Relaxed structures: GaAs/In0.4375Al0.3125Ga0.25P on GaAs(110)

Each layer is strained to the substrate's lattice, and an alloy is one quasirandom cell.

A superlattice of the two layers (Al10As32Ga40In14P32), relaxed in r2SCAN:
128
Lattice="7.9917 0 0 0 11.302 0 0 0 31.8903" pbc="T T T"
As 5.992 4.211 0.928
Ga 4.029 0.054 0.962
Ga 7.951 0.052 0.954
Ga 4.034 5.689 0.951
Ga 7.948 5.694 0.993
As 5.983 9.893 0.97
As 1.999 10.004 1.05
As 1.995 4.34 1.056
As 3.999 1.468 2.966
As 7.985 1.462 2.962
Ga 1.995 2.881 3.009
Ga 5.994 2.874 2.978
As 4.002 7.105 2.957
As 7.982 7.105 2.993
Ga 1.996 8.523 2.994
Ga 5.992 8.52 2.99
Ga 0.001 0.045 4.962
Ga 3.993 0.047 4.968
As 1.997 4.282 5.007
As 5.993 4.287 4.978
Ga 0 5.698 4.991
Ga 3.994 5.696 4.964
As 1.998 9.929 4.995
As 5.992 9.941 4.981
As 0 1.455 6.965
As 3.995 1.452 6.979
Ga 1.999 2.866 6.996
Ga 5.992 2.869 6.981
As 3.996 7.111 6.963
As 7.99 7.115 6.982
Ga 1.999 8.524 6.997
Ga 5.992 8.527 6.982
Ga 3.997 0.047 8.988
Ga 7.99 0.046 8.966
As 1.999 4.288 8.982
As 5.993 4.282 8.987
Ga 3.998 5.698 8.959
Ga 7.99 5.696 8.971
As 1.998 9.935 8.996
As 5.994 9.934 8.988
As 0.001 1.467 10.954
As 3.996 1.468 10.985
Ga 1.998 2.878 10.979
Ga 5.995 2.877 11
As -0.001 7.102 10.968
As 3.998 7.109 10.956
Ga 1.998 8.519 10.997
Ga 5.995 8.52 10.991
Ga 0.001 0.055 12.942
Ga 3.999 5.691 12.942
Ga 3.997 0.059 12.984
As 2.005 4.279 12.982
As 5.99 4.274 13.025
Ga 0 5.694 12.963
As 2.001 9.95 12.99
As 5.993 9.955 12.982
As 0.004 1.469 14.922
As 4.004 7.135 14.9
As 7.989 7.172 14.902
As 4 1.391 15.038
Ga 2.02 2.844 14.967
Ga 5.981 2.844 15.036
Ga 2.018 8.548 15.001
Ga 5.98 8.55 14.988
P 1.998 4.148 16.903
In 4.016 5.639 17.037
In 7.97 5.64 17.003
P 2.105 9.801 17.015
P 5.895 9.782 17.009
Al 4.013 11.21 17.027
In 7.982 11.223 17.03
P 5.994 4.065 17.065
P 4.106 1.243 18.992
In 2.039 2.72 18.974
Al 5.959 2.719 19.018
P 7.989 7.227 18.976
Al 2.028 8.492 19
Ga 5.963 8.481 19.011
P 7.89 1.37 19.108
P 4.003 7.116 19.108
P 2.106 4.312 20.932
In 7.933 5.626 20.941
P 1.994 9.986 20.855
P 5.88 4.103 20.959
Ga 4.051 5.633 20.963
P 5.99 9.85 20.971
Al 4.038 11.224 20.961
Al 7.942 11.237 20.965
P 7.895 1.341 22.86
In 2.031 2.729 22.897
Ga 5.956 2.713 22.92
P 4.104 7.018 22.866
In 2.028 8.476 22.906
Ga 5.96 8.469 22.92
P 4.089 1.23 22.954
P 7.881 7.127 22.957
P 5.989 3.99 24.942
P 1.993 4.19 24.936
P 5.882 9.74 24.936
In 4.05 5.626 24.984
In 7.928 5.629 24.977
P 2.105 9.866 25.027
Al 4.041 11.215 24.951
In 7.942 11.226 24.974
P 4.114 1.24 26.923
Al 5.962 2.714 26.938
P 7.986 7.226 26.948
In 2.041 2.718 26.966
Al 2.03 8.497 26.958
Ga 5.964 8.478 26.957
P 7.887 1.361 27.07
P 4.008 7.112 27.061
P 1.997 9.975 28.816
P 5.89 4.119 28.856
P 2.104 4.318 28.911
Ga 4.052 5.637 28.933
In 7.938 5.632 28.918
P 5.994 9.832 28.919
Al 4.043 11.218 28.897
Al 7.944 11.227 28.937
P 4.089 1.299 30.841
Ga 5.975 2.742 30.813
In 2.018 8.453 30.849
P 7.895 1.33 30.853
In 2.012 2.755 30.882
P 4.101 6.997 30.873
Ga 5.98 8.443 30.865
P 7.893 7.074 30.985
